Relaxed structures from a DFT study of these cases:
- an O vacancy with added H near the interface of amorphous HfO2 on amorphous InGaZnO4
- an O vacancy near the interface of amorphous HfO2 on amorphous InGaZnO4

They can include metastable forms and reference structures, such as a clean host or a free molecule. Learned potentials proposed many of the starting structures, and made any amorphous part.

A periodic cell (Ga20HHf40In20O159Zn20, net moment 1 μB), relaxed in r2SCAN:
260
Lattice="11 0 0 0 11 0 0 0 26.3517" pbc="T T T"
O 7.851 1.06 0.058
O 6.042 8.413 0.104
In 1.715 9.334 0.226
O 4.362 5.727 0.445
O 5.168 0.105 0.463
Ga 0.869 4.361 0.721
O 3.43 8.292 0.676
In 9.513 2.191 0.888
O 10.374 5.62 0.899
Zn 5.244 2.04 0.998
O 0.209 7.99 1.118
O 7.612 9.798 1.537
Zn 6.987 7.542 1.599
O 7.183 5.461 1.688
In 4.841 9.597 1.828
O 0.758 10.32 1.848
In 1.89 1.072 1.913
In 9.697 9.612 1.855
O 0.759 2.873 1.99
O 1.841 5.393 1.989
Zn 7.275 0.624 2.078
O 3.669 2.185 2.197
In 3.633 6.633 2.212
Ga 8.991 5.541 2.254
O 8.798 7.492 2.297
O 6.628 2.456 2.366
Ga 0.649 6.799 2.471
O 9.274 0.862 2.616
O 9.222 3.687 2.653
O 5.359 7.779 2.782
O 3.213 10.48 2.843
Zn 2.962 3.807 2.896
Zn 6.18 4.247 2.879
O 1.984 7.852 3.138
O 5.853 10.897 3.404
O 4.512 4.928 3.473
O 10.461 5.961 3.645
Ga 1.625 9.645 3.576
Zn 4.244 0.981 3.723
In 0.115 3.881 3.794
Zn 8.14 2.496 3.869
O 10.347 9.339 3.923
O 1.244 0.667 4.085
O 7.667 6.029 4.494
In 9.132 7.652 4.507
In 10.213 0.427 4.586
O 2.012 4.024 4.583
In 5.794 7.23 4.749
Ga 6.854 10.425 4.845
O 3.679 6.873 4.975
O 7.302 8.694 4.975
O 6.775 3.3 5.069
O 8.188 0.73 5.202
O 10.201 2.665 5.184
O 3.77 1.78 5.407
O 2.086 9.484 5.439
In 3.648 4.857 5.559
Ga 7.278 4.867 5.869
In 2.045 0.675 6.08
Zn 5.457 2.19 6.113
Ga 3.028 8.075 6.157
O 6.022 0.142 6.342
O 5.658 5.662 6.324
O 9.958 7.58 6.442
O 0.003 10.816 6.493
O 4.786 8.554 6.709
Zn 0.409 8.875 6.742
Ga 10.631 3.111 6.929
Ga 7.799 1.017 7.08
O 0.147 4.828 7.286
O 8.391 4.941 7.33
O 1.844 7.522 7.436
Ga 9.823 6.129 7.516
Ga 4.934 10.209 7.503
O 1.013 1.99 7.609
O 3.267 4.548 7.583
Zn 5.644 7.064 7.703
O 3.199 10.821 7.708
O 6.505 2.247 7.765
O 9.214 2.205 7.76
O 8.553 10.621 8.017
Zn 1.742 5.694 8.113
In 10.453 0.478 8.457
O 7.277 7.382 8.653
O 0.661 9.636 8.846
In 7.769 3.571 8.919
Zn 2.139 2.435 9.054
O 5.802 10.479 9.078
Ga 4.261 4.636 9.206
O 4.535 6.596 9.21
O 10.456 6.655 9.233
Ga 2.44 10.107 9.248
In 7.655 9.286 9.305
Zn 5.602 1.497 9.492
O 3.986 2.757 9.548
O 6.103 4.619 9.784
Ga 0.037 8.305 9.979
O 9.406 4.011 10.119
O 2.508 5.475 10.117
O 3.677 9.027 10.051
O 2.116 0.575 10.272
O 10.15 1.012 10.49
O 7.281 2.169 10.454
In 6.397 6.632 10.482
Ga 3.253 7.223 10.517
O 9.407 8.879 10.553
Ga 9.752 5.708 10.683
O 1.419 2.974 10.847
O 1.481 7.893 11.058
O 6.547 8.779 11.122
Ga 5.011 9.916 11.106
In 8.219 0.435 11.312
O 5.058 0.764 11.286
In 3.356 1.885 11.549
O 8.246 6.309 11.518
Zn 0.726 0.313 11.599
In 10.43 2.938 11.585
Ga 1.867 4.597 11.703
O 0.044 5.15 11.868
O 4.647 6.742 11.885
Zn 6.681 2.942 12.072
O 3.586 3.923 12.151
In 8.684 8.267 12.48
O 0.306 9.817 12.631
O 4.359 9.484 12.805
Ga 4.589 5.209 12.877
Ga 1.079 8.179 12.949
H 8.683 10.105 12.89
O 7.426 1.401 13.052
O 10.703 1.528 13.09
O 2.535 0.969 13.244
O 6.241 4.371 13.214
O 10.426 7.333 13.328
O 2.038 6.531 13.377
Zn 5.533 8.172 13.465
O 1.25 3.838 13.553
Zn 7.832 5.665 13.686
O 7.246 7.495 13.737
Zn 10.174 10.687 13.903
O 9.377 4.5 14.011
Hf 0.155 5.552 14.101
Zn 3.232 10.279 14.097
Hf 1.31 2.057 14.425
O 4.274 5.476 14.695
O 1.847 8.737 14.684
Hf 7.159 1.039 14.951
O 5.44 2.265 15.238
Hf 2.949 7.049 15.248
O 4.694 8.115 15.302
O 8.797 10.896 15.309
O 0.512 0.23 15.44
Hf 5.629 4.246 15.495
O 7.301 5.215 15.71
O 1.626 5.57 15.834
O 5.86 10.761 15.822
O 8.268 2.401 15.867
O 2.72 2.491 15.877
O 10.975 2.741 15.904
O 10.188 6.003 15.907
O 3.16 10.671 16.002
Hf 9.149 4.276 16.183
Hf 9.891 1.114 16.545
Hf 4.317 1.185 16.617
Hf 1.269 9.709 16.681
Hf 5.763 8.938 16.802
O 7.467 7.997 16.941
O 2.352 7.822 17.116
O 10.754 8.24 17.129
O 5.321 4.335 17.408
Hf 0.561 6.393 17.43
Hf 1.68 3.329 17.481
O 10.827 4.314 17.645
O 10.423 10.594 17.787
O 5.774 1.465 18.037
O 8.268 4.614 17.989
O 5.028 7.373 17.952
Hf 8.999 8.733 18.141
Hf 6.729 6.078 18.19
O 9.287 1.946 18.302
O 3.395 2.268 18.288
O 2.186 10.275 18.332
O 5.011 9.918 18.51
O 7.899 10.384 18.528
O 2.062 5.119 18.558
O 0.955 1.983 18.695
Hf 3.481 8.484 19.026
Hf 5.161 3.201 19.176
O 8.089 7.181 19.226
Hf 9.778 3.749 19.302
O 10.552 6.127 19.314
Hf 9.639 0.396 19.638
Hf 6.259 0.24 19.733
Hf 2.486 0.826 19.714
O 1.618 7.766 19.692
O 5.824 5.279 19.754
O 9.946 8.98 19.96
O 6.793 2.487 20.163
O 4.505 1.262 20.378
Hf 1.345 5.753 20.37
O 0.484 0.166 20.62
O 8.608 4.758 20.563
O 2.939 9.915 20.615
O 0.369 4.033 20.733
O 4.218 7.593 20.669
O 9.646 2.18 20.767
O 4.114 3.825 20.803
O 8.062 0.153 20.898
Hf 9.23 6.667 20.929
Hf 0.752 9.116 21.052
O 2.223 2.002 21.398
O 5.943 9.915 21.436
Hf 4.645 5.716 21.606
Hf 7.48 3.53 21.737
O 0.127 7.028 21.752
Hf 0.331 2.242 21.88
O 7.881 7.828 21.859
O 2.511 5.922 21.987
Hf 4.082 2.328 22.328
O 6.489 5.201 22.309
Hf 4.147 9.217 22.259
Hf 7.866 9.779 22.388
O 2.05 8.68 22.61
O 10.044 9.557 22.564
O 3.99 0.218 22.839
O 6.116 2.41 22.877
O 8.941 5.667 22.88
O 5.064 7.39 23.095
O 4.126 4.292 23.221
O 8.665 2.916 23.262
O 0.58 0.821 23.455
O 0.367 3.404 23.524
Hf 1.506 6.954 23.456
Hf 7.228 6.732 23.567
O 8.487 0.125 24.004
O 7.235 8.769 24.116
O 3.232 2.117 24.294
Hf 9.668 4.427 24.353
Hf 10.368 10.425 24.372
O 3.931 9.268 24.514
O 6.094 0.307 24.56
Hf 7.271 2.002 24.586
O 0.069 6.028 24.613
O 2.932 6.346 24.707
Hf 4.098 0.245 24.868
O 5.868 5.843 24.891
O 0.583 8.637 24.885
Hf 1.177 2.069 25.007
Hf 3.994 4.359 25.188
O 8.458 6.352 25.283
Hf 4.559 7.427 25.328
O 8.23 3.602 25.633
O 5.557 3.064 25.718
Hf 7.247 10.034 25.791
O 10.763 0.819 25.917
O 10.733 3.362 25.932
Hf 10.132 7.285 25.882
O 9.277 9.265 25.91
O 2.249 3.697 26.009
O 2.359 0.403 26.113
Zn 6.877 4.874 26.236

A periodic cell (Ga20HHf40In20O159Zn20, charge +3), relaxed in r2SCAN:
260
Lattice="11 0 0 0 11 0 0 0 26.3517" pbc="T T T"
O 7.91 1.021 0.065
O 6.082 8.404 0.079
In 1.731 9.331 0.23
O 4.395 5.706 0.445
O 5.181 0.116 0.51
Ga 0.901 4.354 0.719
O 3.455 8.29 0.675
In 9.562 2.171 0.887
O 10.403 5.609 0.863
Zn 5.245 2.044 1.012
O 0.23 7.976 1.125
O 7.646 9.776 1.536
O 7.213 5.473 1.647
Zn 7.009 7.546 1.585
In 1.92 1.075 1.92
In 4.853 9.599 1.852
In 9.723 9.585 1.865
O 0.778 10.315 1.868
O 0.768 2.862 1.983
O 1.854 5.382 2.02
Zn 7.281 0.609 2.074
O 3.681 2.214 2.228
Ga 9.025 5.54 2.213
In 3.636 6.639 2.17
O 8.806 7.478 2.324
O 6.61 2.457 2.408
Ga 0.677 6.811 2.501
O 9.261 0.891 2.641
O 9.239 3.696 2.621
Zn 6.152 4.278 2.766
O 5.366 7.766 2.762
Zn 2.991 3.83 2.948
O 3.236 10.497 2.871
O 2.021 7.853 3.169
O 5.884 10.888 3.441
O 4.551 4.977 3.516
O 10.474 5.963 3.647
Ga 1.652 9.655 3.584
Zn 4.29 1.004 3.727
Zn 8.141 2.523 3.826
In 0.131 3.889 3.76
O 10.342 9.336 3.947
O 1.246 0.691 4.086
O 7.655 5.998 4.535
In 9.113 7.645 4.513
In 10.212 0.44 4.568
O 2.014 4.036 4.634
In 5.793 7.14 4.696
Ga 6.848 10.39 4.899
O 7.255 8.644 5.032
O 3.71 6.885 5.093
O 8.207 0.672 5.248
O 10.205 2.714 5.176
O 6.891 3.217 5.185
O 3.793 1.818 5.417
O 2.08 9.521 5.462
In 3.639 4.854 5.615
Ga 7.28 4.838 5.906
In 2.045 0.732 6.061
Zn 5.481 2.202 6.111
Ga 3.038 8.137 6.203
O 6.038 0.155 6.413
O 5.634 5.577 6.394
O 9.94 7.623 6.463
O 10.996 10.88 6.499
Zn 0.391 8.93 6.701
O 4.746 8.631 6.839
Ga 10.666 3.186 6.885
Ga 7.797 1.079 7.061
O 0.106 4.882 7.443
O 8.359 5.015 7.404
O 1.823 7.598 7.466
O 1.039 2.079 7.584
Ga 9.782 6.208 7.566
Zn 5.656 7.096 7.643
Ga 4.883 10.301 7.567
O 3.195 4.509 7.694
O 3.161 10.932 7.747
O 6.5 2.29 7.818
O 9.239 2.296 7.751
Zn 1.73 5.807 8.124
O 8.52 10.787 8.155
In 10.492 0.571 8.436
O 7.256 7.462 8.638
Zn 2.203 2.881 8.835
O 0.596 9.681 8.832
In 7.856 3.543 8.879
O 4.605 6.598 9.221
In 7.597 9.369 9.248
Ga 2.363 10.173 9.239
O 5.719 10.624 9.194
Ga 4.32 4.71 9.259
O 10.298 6.751 9.332
Zn 5.571 1.634 9.535
O 3.999 2.859 9.632
O 6.201 4.644 9.928
O 3.652 9.05 9.948
Ga 10.92 8.419 9.989
O 2.486 5.667 10.097
O 2.064 0.52 10.4
O 10.223 1.098 10.442
O 7.223 2.16 10.537
In 6.385 6.769 10.483
Ga 3.269 7.32 10.528
O 9.052 4.01 10.56
O 9.293 9.146 10.565
O 1.421 3.225 10.726
Ga 9.654 5.737 10.763
Ga 4.971 9.952 10.992
O 1.395 8.069 11.079
O 6.556 8.917 11.094
O 4.859 0.863 11.404
In 3.071 2.042 11.539
O 8.187 6.473 11.534
In 8.473 0.867 11.563
Zn 7.017 3.782 11.609
Zn 0.622 0.202 11.663
Ga 1.884 4.911 11.709
In 10.6 3.05 11.76
O 0.014 5.227 11.864
O 4.651 6.795 11.907
H 5.604 0.918 12.078
O 3.465 4.011 12.235
In 8.75 8.332 12.436
O 10.835 9.708 12.619
O 4.309 9.546 12.676
O 6.939 0.579 12.911
Ga 4.596 5.234 12.932
Ga 0.967 8.124 12.922
O 9.993 1.44 12.984
O 1.996 0.983 13.095
O 6.309 4.519 13.189
O 2.004 6.339 13.184
O 10.365 7.289 13.395
Zn 5.543 8.337 13.438
O 0.81 3.595 13.61
O 7.332 7.835 13.806
Zn 3.035 10.345 13.786
O 9.211 4.616 13.991
Zn 7.754 5.953 14.026
Zn 9.938 10.647 13.977
Hf 0.059 5.508 14.132
O 1.926 8.651 14.437
Hf 0.991 1.91 14.676
Hf 6.783 0.933 14.85
O 4.316 5.372 14.754
Hf 3.024 7.013 15.145
O 4.984 2.067 15.219
O 4.767 8.066 15.237
O 8.491 10.904 15.207
O 0.288 10.988 15.348
O 7.481 2.723 15.444
Hf 5.739 3.997 15.472
O 2.928 10.818 15.612
O 10.253 2.354 15.72
O 1.589 5.654 15.681
O 7.211 5.334 15.863
O 10.112 5.845 15.971
O 5.687 10.657 15.955
O 2.259 2.421 16.086
Hf 9.044 4.056 16.087
Hf 9.724 0.588 16.699
Hf 1.487 9.749 16.666
Hf 4.146 0.977 16.761
Hf 5.907 8.763 16.79
O 7.587 7.819 16.949
O 2.459 7.871 16.997
O 10.849 8.232 17.015
Hf 0.593 6.344 17.332
O 5.378 4.153 17.373
O 10.937 4.106 17.546
Hf 1.817 3.351 17.822
O 8.319 4.367 17.95
O 5.08 7.236 17.86
O 0.146 10.76 17.869
O 8.607 10.272 17.99
O 5.763 1.293 18.081
Hf 6.795 5.899 18.063
O 2.846 10.517 18.071
Hf 9.184 8.369 18.171
O 9.307 1.755 18.272
O 3.469 2.24 18.388
O 2.119 5.252 18.531
O 5.408 9.661 18.637
Hf 3.679 8.4 19.046
O 0.998 2.098 19.061
Hf 5.284 3.13 19.199
Hf 9.847 3.513 19.217
O 10.564 6.263 19.159
O 8.075 6.995 19.262
Hf 9.862 0.216 19.641
O 1.738 7.82 19.647
O 5.884 5.145 19.683
Hf 6.225 0.191 19.814
Hf 2.58 0.774 19.821
O 10.09 9.025 19.882
O 6.88 2.386 20.211
Hf 1.343 5.833 20.349
O 4.576 1.194 20.468
O 8.707 4.581 20.479
O 0.693 0.064 20.65
O 3.08 9.859 20.565
O 8.118 10.865 20.614
O 0.358 4.11 20.686
O 4.34 7.505 20.655
O 9.755 2.003 20.759
O 4.197 3.752 20.806
Hf 9.238 6.478 20.923
Hf 0.838 9.057 21.083
O 2.323 2.002 21.474
Hf 4.692 5.631 21.574
O 6.002 9.911 21.556
O 0.146 7.004 21.694
Hf 7.556 3.507 21.76
O 8.001 7.762 21.848
Hf 0.423 2.288 21.863
O 2.542 5.885 21.939
O 6.538 5.185 22.261
Hf 4.213 9.191 22.323
Hf 4.158 2.309 22.392
Hf 7.952 9.713 22.356
O 10.128 9.562 22.516
O 2.134 8.616 22.604
O 8.949 5.533 22.823
O 4.007 0.189 22.884
O 6.192 2.386 22.904
O 5.12 7.375 23.113
O 4.178 4.278 23.219
O 8.747 2.859 23.263
O 0.616 0.843 23.434
O 0.444 3.427 23.51
Hf 1.57 6.89 23.457
Hf 7.262 6.702 23.561
O 8.531 0.095 23.956
O 7.32 8.732 24.087
O 3.317 2.12 24.35
Hf 10.422 10.427 24.349
Hf 9.718 4.393 24.359
O 3.977 9.243 24.531
O 6.137 0.28 24.601
Hf 7.348 1.954 24.592
O 0.103 6.013 24.575
O 2.978 6.31 24.7
Hf 4.143 0.22 24.913
O 5.915 5.816 24.887
O 0.631 8.622 24.869
Hf 1.226 2.059 25.002
Hf 4.035 4.326 25.196
O 8.527 6.323 25.222
Hf 4.607 7.401 25.331
O 8.282 3.563 25.634
O 5.612 3.067 25.751
Hf 7.309 9.995 25.781
O 10.81 0.795 25.898
O 10.783 3.334 25.919
Hf 10.182 7.278 25.854
O 9.328 9.251 25.895
O 2.283 3.695 26.018
O 2.39 0.392 26.127
Zn 6.908 4.813 26.216

A periodic cell (Ga20HHf40In20O159Zn20, charge -1), relaxed in r2SCAN:
260
Lattice="11 0 0 0 11 0 0 0 26.3517" pbc="T T T"
O 7.846 1.065 0.056
O 6.042 8.409 0.103
In 1.72 9.329 0.223
O 4.361 5.727 0.445
O 5.168 0.102 0.454
Ga 0.864 4.36 0.719
O 3.433 8.288 0.675
In 9.511 2.191 0.89
O 10.367 5.614 0.896
Zn 5.253 2.038 1.001
O 0.213 7.984 1.111
O 7.603 9.802 1.535
Zn 6.983 7.535 1.601
O 7.177 5.453 1.698
In 4.846 9.596 1.825
In 9.695 9.618 1.848
O 0.76 10.314 1.837
In 1.884 1.07 1.911
O 0.752 2.871 1.984
O 1.84 5.393 1.979
Zn 7.284 0.628 2.087
O 3.666 2.181 2.184
In 3.636 6.63 2.221
Ga 8.987 5.537 2.254
O 8.801 7.493 2.278
O 6.633 2.452 2.368
Ga 0.649 6.795 2.466
O 9.29 0.838 2.594
O 9.217 3.68 2.657
O 5.361 7.78 2.782
O 3.212 10.478 2.831
Zn 2.963 3.8 2.889
Zn 6.193 4.241 2.922
O 1.982 7.851 3.126
O 5.845 10.897 3.393
O 4.505 4.921 3.467
O 10.456 5.958 3.636
Ga 1.624 9.643 3.569
Zn 4.239 0.98 3.717
In 0.114 3.879 3.796
Zn 8.144 2.503 3.896
O 10.35 9.336 3.91
O 1.241 0.667 4.072
O 7.662 6.043 4.482
In 9.133 7.655 4.5
In 10.21 0.42 4.582
O 2.011 4.027 4.568
In 5.789 7.262 4.764
Ga 6.85 10.438 4.837
O 7.312 8.711 4.947
O 6.748 3.337 5.048
O 3.673 6.879 4.951
O 8.176 0.757 5.171
O 10.194 2.652 5.171
O 3.766 1.788 5.393
O 2.091 9.483 5.421
In 3.646 4.869 5.55
Ga 7.268 4.894 5.869
In 2.045 0.675 6.071
Zn 5.446 2.2 6.12
Ga 3.03 8.076 6.147
O 6.011 0.151 6.325
O 5.66 5.702 6.327
O 9.971 7.568 6.422
O 0.014 10.805 6.476
O 4.795 8.559 6.674
Zn 0.411 8.866 6.744
Ga 10.631 3.095 6.923
Ga 7.79 1.006 7.075
O 0.159 4.816 7.223
O 8.391 4.957 7.316
O 1.843 7.513 7.415
Ga 9.844 6.116 7.496
Ga 4.937 10.207 7.497
O 1.017 1.982 7.592
O 3.26 4.546 7.559
O 9.205 2.201 7.745
Zn 5.674 7.103 7.724
O 3.188 10.801 7.681
O 6.51 2.251 7.751
O 8.553 10.57 7.923
Zn 1.728 5.685 8.116
In 10.425 0.453 8.433
O 7.285 7.465 8.679
O 0.657 9.613 8.848
In 7.763 3.594 8.909
Zn 2.139 2.407 9.052
O 5.77 10.499 9.075
Ga 4.255 4.647 9.179
O 4.507 6.612 9.182
O 10.516 6.599 9.204
Ga 2.439 10.101 9.23
In 7.691 9.358 9.415
Zn 5.598 1.508 9.5
O 3.987 2.761 9.535
O 6.097 4.672 9.698
Ga 0.075 8.249 9.975
O 3.665 9.023 10.038
O 9.44 4.022 10.062
O 2.504 5.455 10.098
O 2.136 0.569 10.26
O 10.172 1.024 10.442
O 7.234 2.272 10.47
In 6.397 6.644 10.473
Ga 3.258 7.212 10.512
O 9.453 8.715 10.602
Ga 9.751 5.714 10.679
O 1.426 2.956 10.842
O 1.503 7.853 11.071
Ga 4.991 9.908 11.104
In 8.098 0.433 11.225
O 6.47 8.71 11.165
O 5.068 0.757 11.303
Zn 0.682 0.287 11.525
In 3.361 1.874 11.55
In 10.418 2.906 11.526
O 8.233 6.253 11.537
Ga 1.861 4.577 11.684
O 0.04 5.135 11.872
O 4.622 6.71 11.88
Zn 6.683 2.941 12.128
O 3.587 3.917 12.139
In 8.689 8.245 12.53
O 0.43 9.855 12.674
O 4.303 9.461 12.795
Ga 4.564 5.202 12.896
Ga 1.101 8.179 12.959
O 7.465 1.401 13.068
O 10.725 1.535 13.076
H 8.746 9.97 13.116
O 2.6 1.009 13.289
O 6.223 4.369 13.257
O 10.457 7.327 13.345
O 2.051 6.543 13.412
Zn 5.521 8.159 13.407
O 1.276 3.853 13.559
Zn 7.827 5.645 13.661
O 7.213 7.453 13.747
Zn 10.168 10.695 13.875
O 9.373 4.515 14.04
Hf 0.166 5.549 14.107
Zn 3.216 10.283 14.097
Hf 1.312 2.063 14.405
O 4.263 5.465 14.716
O 1.839 8.73 14.736
Hf 7.184 1.047 14.962
O 5.459 2.271 15.25
Hf 2.956 7.048 15.271
O 4.697 8.114 15.29
O 8.811 10.921 15.37
O 0.52 0.239 15.452
Hf 5.637 4.251 15.502
O 7.295 5.239 15.761
O 5.87 10.769 15.823
O 8.284 2.425 15.877
O 2.726 2.49 15.882
O 10.998 2.761 15.91
O 1.638 5.557 15.863
O 10.204 6.017 15.92
O 3.175 10.663 16.013
Hf 9.149 4.298 16.191
Hf 9.914 1.134 16.561
Hf 4.318 1.192 16.609
Hf 1.272 9.712 16.674
Hf 5.757 8.943 16.783
O 7.471 8.023 16.937
O 2.361 7.816 17.144
O 10.761 8.249 17.144
O 5.309 4.333 17.418
Hf 0.568 6.399 17.44
Hf 1.68 3.337 17.467
O 10.828 4.321 17.657
O 10.418 10.601 17.81
O 5.031 7.373 17.946
O 5.77 1.465 18.043
O 8.273 4.616 18.012
Hf 9.001 8.747 18.139
Hf 6.729 6.078 18.177
O 9.283 1.956 18.319
O 3.393 2.271 18.291
O 2.19 10.272 18.337
O 5.017 9.912 18.514
O 2.066 5.119 18.573
O 7.902 10.393 18.555
O 0.954 1.981 18.682
Hf 3.482 8.487 19.02
Hf 5.157 3.203 19.175
O 8.089 7.183 19.215
Hf 9.777 3.761 19.309
O 10.556 6.125 19.325
Hf 9.627 0.409 19.645
Hf 6.253 0.239 19.732
Hf 2.48 0.83 19.705
O 1.619 7.767 19.703
O 5.827 5.283 19.753
O 9.941 8.953 19.974
O 6.791 2.491 20.163
O 4.501 1.265 20.381
Hf 1.347 5.752 20.376
O 0.475 0.168 20.621
O 8.615 4.771 20.58
O 2.935 9.918 20.619
O 0.374 4.031 20.741
O 4.219 7.595 20.669
O 9.638 2.191 20.78
O 4.111 3.83 20.804
O 8.054 0.165 20.915
Hf 9.23 6.688 20.924
Hf 0.752 9.117 21.05
O 2.22 2 21.398
O 5.937 9.915 21.44
Hf 4.648 5.72 21.601
Hf 7.48 3.533 21.733
O 0.127 7.031 21.762
Hf 0.329 2.244 21.881
O 7.868 7.833 21.859
O 2.514 5.927 21.992
Hf 4.079 2.329 22.324
O 6.489 5.202 22.311
Hf 4.142 9.218 22.256
Hf 7.86 9.784 22.392
O 2.046 8.684 22.614
O 10.035 9.559 22.569
O 3.986 0.219 22.839
O 6.114 2.413 22.876
O 8.942 5.683 22.889
O 5.062 7.391 23.096
O 4.125 4.293 23.221
O 8.66 2.924 23.266
O 0.578 0.82 23.456
O 0.363 3.405 23.526
Hf 1.501 6.958 23.457
Hf 7.227 6.734 23.57
O 8.485 0.13 24.008
O 7.234 8.771 24.12
O 3.23 2.12 24.292
Hf 9.662 4.433 24.356
Hf 10.365 10.426 24.374
O 3.928 9.269 24.516
O 6.092 0.309 24.553
Hf 7.268 2.007 24.585
O 0.067 6.03 24.619
O 2.929 6.347 24.709
Hf 4.095 0.247 24.866
O 5.866 5.842 24.892
O 0.578 8.639 24.885
Hf 1.173 2.069 25.007
Hf 3.99 4.36 25.187
O 8.452 6.354 25.29
Hf 4.557 7.426 25.328
O 8.223 3.607 25.635
O 5.554 3.064 25.719
Hf 7.241 10.039 25.793
O 10.76 0.821 25.917
O 10.728 3.361 25.929
Hf 10.126 7.287 25.886
O 9.274 9.27 25.913
O 2.243 3.698 26.005
O 2.356 0.403 26.106
Zn 6.862 4.87 26.247
